Relaxed structures from a DFT study of Bi on Mo's site at the 1/2⟨111⟩ edge dislocation in Mo (Im-3m)

They can include metastable forms and reference structures, such as a clean host or a free molecule. Learned potentials proposed many of the starting structures, and made any amorphous part.

The defect in the dipole's cell (BiMo608), relaxed in PBEsol with the first 428 atoms held:
609
Lattice="39.4671 0 0 0.48 30.9928 -2.5555 0 0 7.6665" pbc="T T T"
Mo 0.737 15.525 -1.279
Mo 19.166 15.548 -1.276
Mo 3.352 15.666 -1.283
Mo 16.553 15.688 -1.271
Mo 5.978 15.79 -1.285
Mo 13.926 15.808 -1.269
Mo 8.623 15.868 -1.281
Mo 11.278 15.875 -1.274
Mo 3.249 20.169 -1.292
Mo 16.651 20.191 -1.264
Mo 5.921 20.255 -1.288
Mo 8.605 20.305 -1.281
Mo 11.294 20.31 -1.274
Mo 13.979 20.27 -1.267
Mo 19.516 24.539 -1.283
Mo 39.84 24.508 -1.276
Mo 3.116 24.606 -1.279
Mo 16.776 24.633 -1.279
Mo 5.853 24.684 -1.278
Mo 8.585 24.732 -1.278
Mo 11.314 24.739 -1.277
Mo 14.043 24.704 -1.277
Mo 22.545 28.731 -1.287
Mo 36.798 28.696 -1.271
Mo 39.632 28.833 -1.274
Mo 19.711 28.874 -1.284
Mo 2.982 28.958 -1.275
Mo 16.897 29.002 -1.282
Mo 5.782 29.067 -1.276
Mo 8.563 29.141 -1.276
Mo 14.105 29.103 -1.283
Mo 11.332 29.156 -1.281
Mo 7.921 9.15 -0.061
Mo 0.536 0.027 -0.001
Mo 17.433 0.123 -0.001
Mo 3.369 0.162 -0.002
Mo 6.193 0.287 -0.003
Mo 14.602 0.259 -0.001
Mo 8.998 0.365 -0.001
Mo 11.792 0.355 -0.001
Mo 26 4.092 0.002
Mo 28.751 4.053 -0.001
Mo 31.499 4.063 -0.003
Mo 34.255 4.121 -0.004
Mo 23.237 4.174 0.003
Mo 37.024 4.211 -0.005
Mo 0.342 4.321 -0.009
Mo 20.457 4.281 0.006
Mo 3.151 4.448 -0.015
Mo 17.654 4.41 0.012
Mo 6.005 4.602 -0.018
Mo 14.806 4.567 0.015
Mo 11.882 4.737 0
Mo 8.942 4.756 -0.001
Mo 26.061 8.509 -0.007
Mo 28.769 8.474 -0.003
Mo 31.477 8.481 0.001
Mo 34.185 8.527 0.005
Mo 23.36 8.578 -0.009
Mo 36.887 8.604 0.007
Mo 20.668 8.673 -0.008
Mo 39.581 8.703 0.005
Mo 2.783 8.817 0
Mo 17.996 8.785 -0.003
Mo 15.368 8.926 0.015
Mo 5.402 8.957 -0.021
Mo 10.372 9.237 0.008
Mo 20.845 13.179 -0.012
Mo 39.395 13.207 0.009
Mo 2.541 13.349 0.006
Mo 18.233 13.32 -0.008
Mo 5.145 13.5 0.004
Mo 15.631 13.474 -0.004
Mo 7.76 13.626 0.002
Mo 13.021 13.609 -0.001
Mo 10.391 13.67 0
Mo 2.426 17.883 -0.013
Mo 18.353 17.864 0.012
Mo 5.066 17.995 -0.012
Mo 15.719 17.981 0.014
Mo 7.724 18.072 -0.007
Mo 10.396 18.096 0.002
Mo 13.065 18.064 0.01
Mo 2.286 22.367 -0.008
Mo 15.813 22.448 0.007
Mo 18.508 22.36 0.006
Mo 4.986 22.452 -0.007
Mo 7.693 22.509 -0.004
Mo 10.401 22.529 0.001
Mo 13.109 22.507 0.004
Mo 21.483 26.634 -0.013
Mo 38.8 26.642 0.008
Mo 2.124 26.756 0.004
Mo 18.688 26.756 -0.007
Mo 4.898 26.854 0.002
Mo 7.657 26.924 0.001
Mo 10.407 26.95 0
Mo 13.156 26.926 -0.003
Mo 15.914 26.857 -0.004
Mo 30.145 30.628 -0.002
Mo 27.348 30.669 -0.003
Mo 32.944 30.681 0
Mo 24.531 30.783 -0.001
Mo 35.763 30.797 -0.001
Mo 21.696 30.924 -0.001
Mo 38.594 30.931 -0.001
Mo 12.836 9.119 0.058
Mo 4.847 6.682 1.25
Mo 7.726 6.818 1.226
Mo 30.587 1.847 1.276
Mo 25.041 1.926 1.281
Mo 27.819 1.855 1.279
Mo 33.362 1.905 1.274
Mo 22.242 2.038 1.281
Mo 36.157 2.006 1.274
Mo 38.969 2.127 1.272
Mo 19.421 2.17 1.283
Mo 2.33 2.26 1.269
Mo 16.58 2.319 1.285
Mo 5.179 2.408 1.269
Mo 8.033 2.543 1.271
Mo 13.721 2.477 1.281
Mo 10.875 2.571 1.279
Mo 25.12 6.316 1.276
Mo 27.85 6.268 1.276
Mo 30.578 6.262 1.276
Mo 33.309 6.298 1.277
Mo 22.385 6.396 1.278
Mo 36.044 6.367 1.277
Mo 19.643 6.496 1.283
Mo 38.785 6.46 1.275
Mo 2.066 6.567 1.267
Mo 16.886 6.612 1.296
Mo 14.068 6.742 1.31
Mo 11.056 6.852 1.3
Mo 22.534 10.842 1.262
Mo 38.594 10.906 1.29
Mo 1.764 11.03 1.288
Mo 19.887 10.957 1.265
Mo 17.268 11.093 1.27
Mo 4.369 11.178 1.281
Mo 14.681 11.264 1.281
Mo 6.945 11.353 1.271
Mo 12.107 11.42 1.286
Mo 9.524 11.462 1.274
Mo 1.608 15.573 1.275
Mo 17.425 15.642 1.284
Mo 4.225 15.71 1.271
Mo 6.857 15.822 1.271
Mo 14.804 15.772 1.287
Mo 9.509 15.879 1.276
Mo 12.163 15.86 1.284
Mo 1.477 20.097 1.264
Mo 4.138 20.201 1.263
Mo 14.872 20.248 1.29
Mo 17.538 20.157 1.291
Mo 6.814 20.276 1.27
Mo 9.502 20.311 1.276
Mo 12.19 20.302 1.284
Mo 1.288 24.542 1.279
Mo 4.029 24.635 1.277
Mo 17.689 24.604 1.276
Mo 6.765 24.704 1.276
Mo 9.495 24.739 1.278
Mo 12.223 24.732 1.278
Mo 14.953 24.684 1.278
Mo 23.495 28.68 1.269
Mo 37.745 28.743 1.284
Mo 20.653 28.828 1.27
Mo 1.106 28.876 1.282
Mo 3.917 28.997 1.28
Mo 17.833 28.961 1.272
Mo 6.712 29.097 1.28
Mo 12.255 29.145 1.275
Mo 15.033 29.074 1.272
Mo 9.486 29.154 1.278
Mo 37.95 4.246 2.55
Mo 1.275 4.361 2.545
Mo 4.096 4.495 2.539
Mo 6.971 4.659 2.537
Mo 26.964 8.493 2.55
Mo 21.564 8.639 2.547
Mo 24.26 8.552 2.547
Mo 6.254 9.014 2.521
Mo 8.748 9.203 2.507
Mo 19.102 13.271 2.546
Mo 3.303 17.923 2.542
Mo 5.95 18.025 2.544
Mo 3.185 22.398 2.547
Mo 5.887 22.475 2.549
Mo 19.617 26.718 2.547
Mo 1.48 0.072 2.554
Mo 18.378 0.075 2.554
Mo 4.312 0.206 2.554
Mo 15.544 0.216 2.554
Mo 7.13 0.321 2.553
Mo 12.727 0.331 2.556
Mo 9.93 0.373 2.554
Mo 24.16 4.143 2.558
Mo 26.917 4.074 2.557
Mo 29.666 4.051 2.554
Mo 32.417 4.078 2.552
Mo 35.176 4.148 2.552
Mo 21.386 4.243 2.561
Mo 18.592 4.365 2.566
Mo 15.761 4.51 2.57
Mo 12.871 4.684 2.567
Mo 9.923 4.78 2.555
Mo 29.671 8.472 2.554
Mo 32.38 8.492 2.558
Mo 35.087 8.55 2.561
Mo 37.787 8.635 2.562
Mo 1.008 8.739 2.56
Mo 18.882 8.746 2.551
Mo 3.665 8.86 2.552
Mo 16.235 8.876 2.562
Mo 13.665 9.045 2.599
Mo 11.18 9.222 2.593
Mo 0.801 13.253 2.564
Mo 3.409 13.399 2.561
Mo 16.498 13.422 2.551
Mo 6.015 13.547 2.559
Mo 13.892 13.569 2.553
Mo 8.635 13.652 2.557
Mo 11.269 13.661 2.556
Mo 16.6 17.945 2.569
Mo 13.952 18.041 2.567
Mo 8.614 18.086 2.55
Mo 11.287 18.092 2.56
Mo 16.712 22.421 2.562
Mo 8.596 22.52 2.553
Mo 11.304 22.526 2.557
Mo 14.012 22.491 2.56
Mo 39.732 26.682 2.562
Mo 3.05 26.791 2.558
Mo 16.837 26.826 2.55
Mo 5.819 26.882 2.557
Mo 8.574 26.938 2.556
Mo 11.323 26.948 2.554
Mo 14.074 26.907 2.552
Mo 28.282 30.645 2.554
Mo 31.076 30.636 2.555
Mo 25.472 30.74 2.554
Mo 33.881 30.716 2.556
Mo 36.706 30.841 2.555
Mo 22.642 30.876 2.555
Mo 39.539 30.976 2.555
Mo 28.742 1.844 3.833
Mo 25.969 1.896 3.836
Mo 31.511 1.86 3.83
Mo 34.292 1.935 3.829
Mo 23.177 1.997 3.836
Mo 37.092 2.045 3.829
Mo 20.364 2.124 3.837
Mo 0.443 2.17 3.827
Mo 3.277 2.308 3.824
Mo 17.53 2.267 3.84
Mo 14.674 2.425 3.839
Mo 6.132 2.458 3.825
Mo 8.98 2.568 3.826
Mo 11.822 2.555 3.837
Mo 26.031 6.296 3.831
Mo 28.759 6.262 3.831
Mo 31.488 6.269 3.831
Mo 34.22 6.318 3.832
Mo 23.297 6.366 3.832
Mo 36.957 6.397 3.832
Mo 0.233 6.494 3.828
Mo 20.558 6.461 3.835
Mo 2.987 6.605 3.816
Mo 17.809 6.572 3.845
Mo 5.788 6.724 3.801
Mo 8.73 6.847 3.791
Mo 36.823 10.834 3.845
Mo 20.767 10.916 3.819
Mo 39.476 10.945 3.845
Mo 18.138 11.045 3.824
Mo 2.636 11.076 3.842
Mo 5.231 11.236 3.833
Mo 15.54 11.203 3.832
Mo 7.805 11.399 3.826
Mo 12.967 11.376 3.841
Mo 10.387 11.468 3.835
Mo 2.48 15.62 3.828
Mo 18.296 15.595 3.837
Mo 15.679 15.732 3.841
Mo 5.101 15.752 3.825
Mo 7.739 15.848 3.828
Mo 13.045 15.837 3.841
Mo 10.394 15.881 3.835
Mo 2.362 20.134 3.819
Mo 18.423 20.121 3.846
Mo 5.028 20.23 3.821
Mo 15.762 20.221 3.846
Mo 7.709 20.293 3.827
Mo 10.398 20.313 3.834
Mo 13.085 20.288 3.841
Mo 2.202 24.575 3.833
Mo 18.602 24.572 3.83
Mo 4.942 24.661 3.832
Mo 7.675 24.72 3.832
Mo 10.405 24.741 3.833
Mo 13.133 24.72 3.833
Mo 15.864 24.66 3.832
Mo 35.848 28.646 3.84
Mo 21.598 28.781 3.825
Mo 38.689 28.789 3.839
Mo 2.045 28.918 3.836
Mo 18.771 28.919 3.827
Mo 4.851 29.034 3.835
Mo 15.964 29.04 3.828
Mo 7.638 29.122 3.835
Mo 13.179 29.128 3.829
Mo 10.409 29.159 3.832
Mo 15.018 6.695 3.86
Mo 12.106 6.833 3.881
Mo 19.324 0.027 5.11
Mo 2.425 0.117 5.11
Mo 5.254 0.248 5.109
Mo 16.488 0.17 5.109
Mo 8.065 0.348 5.109
Mo 13.663 0.298 5.111
Mo 10.86 0.369 5.109
Mo 25.081 4.116 5.113
Mo 27.834 4.061 5.111
Mo 30.582 4.054 5.108
Mo 33.335 4.097 5.107
Mo 22.313 4.207 5.115
Mo 36.099 4.179 5.106
Mo 19.526 4.322 5.119
Mo 38.878 4.283 5.103
Mo 2.211 4.403 5.099
Mo 5.047 4.546 5.093
Mo 16.71 4.458 5.126
Mo 13.843 4.626 5.127
Mo 7.948 4.712 5.099
Mo 10.895 4.772 5.108
Mo 25.16 8.528 5.103
Mo 27.866 8.482 5.106
Mo 30.574 8.474 5.11
Mo 33.283 8.508 5.114
Mo 22.462 8.607 5.102
Mo 35.988 8.576 5.117
Mo 19.774 8.708 5.104
Mo 38.685 8.668 5.117
Mo 1.898 8.776 5.114
Mo 17.114 8.829 5.112
Mo 4.54 8.907 5.101
Mo 14.512 8.981 5.139
Mo 7.095 9.082 5.061
Mo 9.574 9.234 5.087
Mo 19.972 13.224 5.099
Mo 38.521 13.163 5.121
Mo 1.672 13.3 5.119
Mo 4.277 13.45 5.115
Mo 17.365 13.37 5.104
Mo 14.762 13.523 5.107
Mo 6.886 13.59 5.114
Mo 12.146 13.64 5.111
Mo 9.513 13.667 5.112
Mo 1.55 17.84 5.099
Mo 17.478 17.906 5.124
Mo 4.184 17.96 5.098
Mo 14.837 18.013 5.123
Mo 6.836 18.051 5.101
Mo 9.504 18.094 5.109
Mo 12.177 18.081 5.118
Mo 1.388 22.334 5.103
Mo 4.085 22.426 5.103
Mo 17.611 22.392 5.118
Mo 6.79 22.494 5.105
Mo 9.499 22.527 5.11
Mo 12.207 22.519 5.113
Mo 14.913 22.471 5.117
Mo 1.196 26.72 5.116
Mo 20.548 26.677 5.101
Mo 3.974 26.824 5.113
Mo 17.761 26.792 5.105
Mo 6.739 26.905 5.112
Mo 9.491 26.947 5.111
Mo 12.239 26.94 5.108
Mo 14.993 26.884 5.107
Mo 29.214 30.631 5.111
Mo 26.411 30.701 5.109
Mo 32.009 30.654 5.112
Mo 23.587 30.829 5.11
Mo 34.821 30.755 5.111
Mo 37.65 30.886 5.111
Mo 20.75 30.972 5.11
Mo 12.011 9.179 5.168
Mo 6.746 6.771 6.35
Mo 29.665 1.842 6.388
Mo 26.895 1.872 6.391
Mo 32.435 1.88 6.385
Mo 24.11 1.959 6.391
Mo 35.223 1.969 6.385
Mo 21.304 2.08 6.392
Mo 38.03 2.085 6.383
Mo 1.385 2.214 6.382
Mo 18.477 2.218 6.394
Mo 4.227 2.357 6.38
Mo 15.628 2.372 6.396
Mo 7.084 2.505 6.384
Mo 12.77 2.521 6.391
Mo 9.927 2.575 6.386
Mo 24.209 6.34 6.387
Mo 26.94 6.28 6.386
Mo 29.668 6.26 6.387
Mo 32.398 6.281 6.387
Mo 35.132 6.341 6.387
Mo 21.472 6.427 6.389
Mo 37.871 6.428 6.387
Mo 1.149 6.53 6.381
Mo 18.727 6.533 6.397
Mo 3.913 6.644 6.367
Mo 15.956 6.653 6.412
Mo 13.098 6.794 6.433
Mo 9.837 6.851 6.375
Mo 21.649 10.878 6.373
Mo 37.71 10.868 6.401
Mo 0.888 10.987 6.401
Mo 19.011 11 6.377
Mo 3.505 11.125 6.396
Mo 16.403 11.146 6.383
Mo 6.089 11.297 6.385
Mo 13.826 11.325 6.396
Mo 8.665 11.438 6.381
Mo 11.248 11.452 6.396
Bi 29.684 19.547 -1.283
Mo 26.998 19.634 -1.306
Mo 32.371 19.612 -1.254
Mo 24.497 19.795 -1.285
Mo 34.873 19.768 -1.273
Mo 37.455 19.928 -1.288
Mo 21.914 19.953 -1.271
Mo 0.596 20.057 -1.291
Mo 19.305 20.082 -1.267
Mo 27.96 24.182 -1.343
Mo 25.053 24.309 -1.31
Mo 22.262 24.428 -1.295
Mo 37.091 24.399 -1.261
Mo 28.251 28.448 -1.284
Mo 31.098 28.437 -1.273
Mo 33.946 28.548 -1.272
Mo 25.4 28.576 -1.286
Mo 31.366 24.17 -1.217
Mo 34.292 24.284 -1.245
Mo 26.384 21.957 -0.05
Mo 28.785 12.902 -0.006
Mo 31.462 12.908 0.004
Mo 26.119 12.955 -0.013
Mo 34.127 12.972 0.008
Mo 23.47 13.051 -0.015
Mo 36.77 13.078 0.012
Mo 28.782 17.264 0.032
Mo 31.451 17.338 0.003
Mo 26.162 17.421 0.003
Mo 34.071 17.446 0.004
Mo 23.567 17.575 -0.001
Mo 36.667 17.603 -0.007
Mo 20.964 17.724 0.008
Mo 39.276 17.747 -0.009
Mo 28.877 21.885 0.002
Mo 33.827 22.003 0.044
Mo 23.827 22.122 -0.015
Mo 36.413 22.143 0.004
Mo 21.183 22.255 0.002
Mo 39.07 22.265 -0.004
Mo 30.155 26.231 -0.002
Mo 27.204 26.32 -0.017
Mo 33.114 26.351 0.018
Mo 24.31 26.492 -0.018
Mo 35.983 26.51 0.016
Mo 31.326 21.809 0.059
Mo 26.001 24.26 1.236
Mo 25.197 10.747 1.263
Mo 27.882 10.696 1.27
Mo 30.57 10.683 1.276
Mo 33.259 10.724 1.286
Mo 35.936 10.799 1.29
Mo 27.906 15.126 1.273
Mo 30.57 15.105 1.284
Mo 25.264 15.221 1.266
Mo 33.212 15.181 1.283
Mo 35.85 15.288 1.285
Mo 22.644 15.353 1.269
Mo 38.465 15.428 1.28
Mo 20.034 15.497 1.276
Mo 30.582 19.537 1.346
Mo 27.96 19.583 1.254
Mo 25.379 19.734 1.272
Mo 33.142 19.654 1.306
Mo 35.709 19.825 1.275
Mo 22.796 19.903 1.279
Mo 20.177 20.042 1.29
Mo 38.313 19.972 1.269
Mo 29.007 24.184 1.277
Mo 32.361 24.182 1.329
Mo 35.235 24.327 1.308
Mo 23.183 24.389 1.255
Mo 38.01 24.437 1.288
Mo 20.428 24.504 1.27
Mo 29.198 28.435 1.274
Mo 26.351 28.526 1.271
Mo 32.045 28.464 1.282
Mo 34.899 28.597 1.285
Mo 27.001 12.923 2.546
Mo 24.35 13.016 2.541
Mo 21.716 13.133 2.541
Mo 37.535 17.652 2.548
Mo 0.678 17.794 2.545
Mo 29.693 21.788 2.545
Mo 27.224 21.891 2.489
Mo 24.692 22.075 2.533
Mo 0.493 22.3 2.549
Mo 31.146 26.263 2.546
Mo 25.266 26.435 2.536
Mo 22.418 26.59 2.54
Mo 29.676 12.901 2.553
Mo 32.354 12.917 2.559
Mo 35.009 13.005 2.565
Mo 37.648 13.118 2.567
Mo 29.681 17.309 2.553
Mo 27.038 17.378 2.55
Mo 32.325 17.365 2.556
Mo 24.434 17.521 2.556
Mo 34.933 17.5 2.551
Mo 21.834 17.676 2.56
Mo 19.225 17.818 2.565
Mo 32.153 21.867 2.619
Mo 34.677 22.049 2.578
Mo 22.07 22.215 2.554
Mo 37.294 22.187 2.555
Mo 19.402 22.327 2.561
Mo 28.186 26.279 2.563
Mo 34.075 26.406 2.574
Mo 36.928 26.557 2.57
Mo 26.092 10.728 3.819
Mo 28.779 10.684 3.829
Mo 31.468 10.694 3.835
Mo 34.155 10.742 3.843
Mo 23.419 10.806 3.817
Mo 28.788 15.108 3.821
Mo 31.453 15.12 3.833
Mo 26.148 15.194 3.822
Mo 34.098 15.207 3.84
Mo 23.514 15.304 3.822
Mo 36.722 15.334 3.838
Mo 20.904 15.449 3.829
Mo 39.336 15.476 3.833
Mo 28.786 19.547 3.756
Mo 26.227 19.675 3.8
Mo 33.991 19.708 3.835
Mo 23.66 19.852 3.833
Mo 36.573 19.878 3.829
Mo 21.055 19.998 3.84
Mo 39.191 20.016 3.818
Mo 26.973 24.203 3.785
Mo 30.28 24.184 3.826
Mo 24.113 24.353 3.802
Mo 21.344 24.467 3.822
Mo 38.928 24.474 3.839
Mo 30.151 28.432 3.835
Mo 27.303 28.481 3.829
Mo 32.995 28.502 3.838
Mo 24.446 28.628 3.824
Mo 31.409 19.57 3.85
Mo 33.338 24.235 3.878
Mo 36.167 24.362 3.856
Mo 28.051 21.829 5.039
Mo 27.892 12.913 5.102
Mo 30.569 12.899 5.111
Mo 33.237 12.948 5.118
Mo 25.231 12.981 5.097
Mo 35.891 13.039 5.122
Mo 22.592 13.091 5.096
Mo 27.912 17.348 5.103
Mo 30.58 17.259 5.074
Mo 33.202 17.404 5.103
Mo 25.295 17.466 5.103
Mo 22.701 17.626 5.115
Mo 35.801 17.552 5.109
Mo 38.405 17.699 5.101
Mo 20.094 17.771 5.118
Mo 30.503 21.88 5.094
Mo 25.544 22.03 5.068
Mo 35.54 22.095 5.125
Mo 22.952 22.17 5.105
Mo 38.18 22.228 5.107
Mo 20.293 22.293 5.113
Mo 29.182 26.238 5.114
Mo 32.133 26.298 5.125
Mo 26.225 26.378 5.092
Mo 23.362 26.542 5.093
Mo 35.033 26.461 5.128
Mo 37.866 26.601 5.122
Mo 32.994 21.927 5.163
Mo 26.985 10.708 6.379
Mo 29.674 10.685 6.386
Mo 32.365 10.705 6.393
Mo 24.31 10.778 6.372
Mo 35.044 10.772 6.401
Mo 27.019 15.149 6.375
Mo 29.679 15.094 6.385
Mo 32.341 15.139 6.397
Mo 34.975 15.246 6.397
Mo 24.389 15.262 6.376
Mo 21.773 15.401 6.383
Mo 37.595 15.381 6.392
